Relaxed structures: Cs3In3P2

In Cs3In3P2, every P atom was replaced by As or Sb. Each began in the structure of Cs3In3P2, and the atoms and the lattice relaxed within its symmetry.

Cs3In3As2 (R-3m), unstable to distortion according to a learned potential, relaxed in PBEsol (VASP):
{"group": "R-3m", "cell": {"a": 6.083, "c": 25.053}, "sites": [["As", "6c", 0, 0, 0.2607], ["Cs", "3a", 0, 0, 0], ["Cs", "6c", 0, 0, 0.4043], ["In", "9d", 0, 0.5, 0.5]]}

Cs3In3Sb2 (R-3m), unstable to distortion according to a learned potential, relaxed in PBEsol (VASP):
{"group": "R-3m", "cell": {"a": 6.278, "c": 25.914}, "sites": [["Cs", "3a", 0, 0, 0], ["Cs", "6c", 0, 0, 0.4103], ["In", "9d", 0, 0.5, 0.5], ["Sb", "6c", 0, 0, 0.2661]]}

Cs3In3As2 (R-3m), held on the lattice of Cs3In3P2, relaxed in r2SCAN (VASP):
{"group": "R-3m", "cell": {"a": 6.065, "c": 25.408}, "sites": [["As", "6c", 0, 0, 0.2595], ["Cs", "3a", 0, 0, 0], ["Cs", "6c", 0, 0, 0.4028], ["In", "9d", 0, 0.5, 0.5]]}

Cs3In3As2 (R-3m), held on the lattice of Cs3In3P2, relaxed in PBEsol (VASP):
{"group": "R-3m", "cell": {"a": 6.007, "c": 24.527}, "sites": [["As", "6c", 0, 0, 0.262], ["Cs", "3a", 0, 0, 0], ["Cs", "6c", 0, 0, 0.4042], ["In", "9d", 0, 0.5, 0.5]]}
